Relaxed surfaces of WAl6Sr4O16 (I-4)

Miller indices refer to the conventional cell with roughly a = 9.5 Å, c = 9.4 Å. A slab's termination, or an adsorbate's site, needn't be the most stable one. Unless it was free, the lattice is the bulk crystal's, which may come from another functional.

A (101) slab (12 Al, 32 O, 8 Sr and 2 W atoms), relaxed in r2SCAN with the first 19 atoms held:
54
Lattice="8.2131 0 0 -2.8048 7.7193 0 0 0 28.0571" pbc="T T F"
Al -1.178 3.683 11.884
Sr 4.331 5.743 11.905
Al 1.539 7.573 11.891
Sr 1.542 1.756 12.031
O -0.835 2.353 12.946
O 2.936 7.684 12.916
O -1.559 4.991 12.97
O 0.218 7.45 13.021
O -2.509 7.537 13.225
Al 7.113 0.771 13.595
Al -1.142 6.548 13.632
O 1.673 2.825 14.425
O 3.126 5.321 14.672
O 4.538 2.786 14.976
Sr -1.177 3.555 15.221
Sr 1.718 7.468 15.222
O 6.824 0.948 15.291
W 3.006 3.648 15.276
O -0.718 6.203 15.285
O -1.402 6.765 8.157
O 0.125 1.688 8.253
O 3.887 6.988 8.316
Sr -1.111 3.802 8.547
O 4.934 2.262 8.575
O 1.002 5.036 8.599
Sr 1.451 7.453 8.554
W -2.777 7.717 8.776
Al 4.345 2.714 10.139
Al 1.576 4.654 10.178
O -2.671 7.672 10.577
O 2.981 3.713 10.656
O 5.663 3.687 10.837
O 3.862 1.18 10.901
O 1.952 6.22 10.913
O 0.268 3.752 10.953
Al 7.154 0.714 16.949
Al -1.101 6.49 16.933
O 2.755 3.674 17.098
O -2.486 7.46 17.444
O -0.704 2.282 17.625
O -1.523 4.923 17.588
O 0.234 7.402 17.596
O 2.994 7.551 17.61
Sr 4.296 5.483 18.336
Sr 1.668 1.724 18.409
Al -1.134 3.612 18.671
Al 1.607 7.475 18.669
O 5.614 3.585 19.623
O 2.057 6.098 19.645
O 3.95 1.113 19.66
O 0.28 3.676 19.688
Al 1.628 4.556 20.133
Al 4.338 2.655 20.189
O 2.95 3.572 20.51

A (100) slab (18 Al, 48 O, 12 Sr and 3 W atoms), relaxed in r2SCAN with the first 33 atoms held:
81
Lattice="9.4254 0 0 0 9.5992 0 0 0 29.5708" pbc="T T F"
Sr 2.39 2.355 12.309
Sr 6.949 2.445 12.396
Al 9.42 4.763 12.445
Al 4.718 9.563 12.413
Sr 2.323 7.154 12.549
Sr 7.189 7.245 12.462
O 9.381 3.216 13.243
O 6.232 0.034 13.272
O 4.886 3.762 13.346
O 0.021 6.252 13.338
O 3.199 9.566 13.266
O 3.273 5.838 14.612
O 1.543 1.584 14.741
Al 2.34 0.036 14.78
Al 7.085 0.036 14.79
O 7.883 1.584 14.83
Al 0 2.4 14.785
W 4.713 4.8 14.785
Al 0 7.199 14.785
O 1.448 8.147 14.806
O 7.978 8.147 14.765
O 6.152 5.838 14.958
O 4.54 3.762 16.225
O 9.405 6.252 16.233
O 3.193 0.034 16.299
O 0.044 3.216 16.328
O 6.226 9.566 16.305
Sr 7.102 7.154 17.022
Al 0.005 4.763 17.125
Sr 2.236 7.245 17.108
Sr 2.476 2.445 17.175
Al 4.708 9.563 17.158
Sr 7.036 2.355 17.262
Sr 7.098 2.339 7.956
O 4.9 1.698 8.355
Sr 3.589 9.359 8.418
O 8.558 0.45 8.486
O 7.682 4.748 8.522
O 1.182 4.728 8.94
O 5.148 7.949 8.91
Al 9.119 5.404 9.269
O 9.089 7.202 9.349
W 9.225 8.973 9.726
Al 4.711 2.381 9.942
O 1.505 9.395 9.942
Al 6.84 4.713 10.059
O 6.351 3.061 10.179
O 3.365 3.397 10.222
Al 2.399 4.832 10.171
O 3.093 6.419 10.258
Al 4.724 7.042 10.286
O 5.896 5.863 10.815
O 8.382 4.931 11.018
O 4.624 1.306 11.325
O 8.436 9.254 11.28
O 1.614 4.726 11.781
O 4.731 7.946 11.807
O 7.811 4.726 17.79
O 4.694 7.946 17.764
O 4.802 1.306 18.245
O 0.989 9.254 18.291
O 1.044 4.931 18.553
O 3.529 5.863 18.755
O 6.06 3.397 19.349
O 6.333 6.419 19.313
Al 4.701 7.042 19.284
O 3.074 3.061 19.392
Al 7.026 4.832 19.4
Al 2.586 4.713 19.512
Al 4.714 2.381 19.629
O 7.92 9.395 19.629
W 0.2 8.973 19.844
O 0.336 7.202 20.222
Al 0.306 5.404 20.301
O 8.243 4.728 20.631
O 4.277 7.949 20.661
O 1.743 4.748 21.049
O 0.867 0.45 21.085
O 4.526 1.698 21.216
Sr 5.837 9.359 21.153
Sr 2.328 2.339 21.615

A (110) slab (12 Al, 32 O, 8 Sr and 2 W atoms), relaxed in r2SCAN with the first 19 atoms held:
54
Lattice="8.2131 0 0 -2.6035 7.7896 0 0 0 28.1952" pbc="T T F"
Sr 4.322 5.815 12.111
Al 4.107 0 12.172
Sr 1.341 2.047 12.234
Al -1.302 3.895 12.172
O 5.494 0.006 13.232
O 7.177 2.536 13.211
O -1.591 5.27 13.181
O 0.167 7.746 13.295
O 0.023 0.025 13.36
Al 6.833 0.949 13.824
Al -1.218 6.836 13.83
O 1.472 3.576 14.365
O 4.336 4.071 14.609
Sr 6.835 3.894 15.396
O 6.453 1.226 15.501
W 2.805 3.895 15.505
O -0.883 6.509 15.509
Sr 1.527 7.717 15.613
O 2.486 5.403 16.4
O 1.57 0.077 8.161
O 4.191 7.722 8.153
Sr 1.53 7.764 8.729
O 4.817 2.423 8.882
O 0.81 5.238 8.859
W 0.07 0.046 9.105
Sr -1.21 3.707 9.066
O -0.012 1.562 10.076
O 5.741 6.451 10.236
Al 4.176 2.858 10.431
Al 1.449 4.928 10.436
O 2.841 3.932 10.856
O 1.931 6.496 11.104
O 3.654 1.357 11.205
O 5.519 3.712 11.2
O 0.15 4.09 11.285
O 2.912 2.556 16.717
Al 6.817 1.025 17.177
Al -1.298 6.715 17.156
O 5.559 7.753 17.611
O 6.356 5.145 17.679
O 5.438 0.23 17.9
O 7.307 2.558 17.884
O 0.071 7.463 17.95
Sr 4.048 5.824 18.406
Sr 1.424 1.784 18.577
Al 6.723 3.902 18.853
Al 1.479 7.718 18.952
O 5.177 3.804 19.662
O 2.009 6.324 19.86
O 3.61 1.217 19.999
O -0.281 4.308 20.011
Al 3.939 2.841 20.239
O 2.416 3.603 20.173
Al 1.274 4.851 20.18
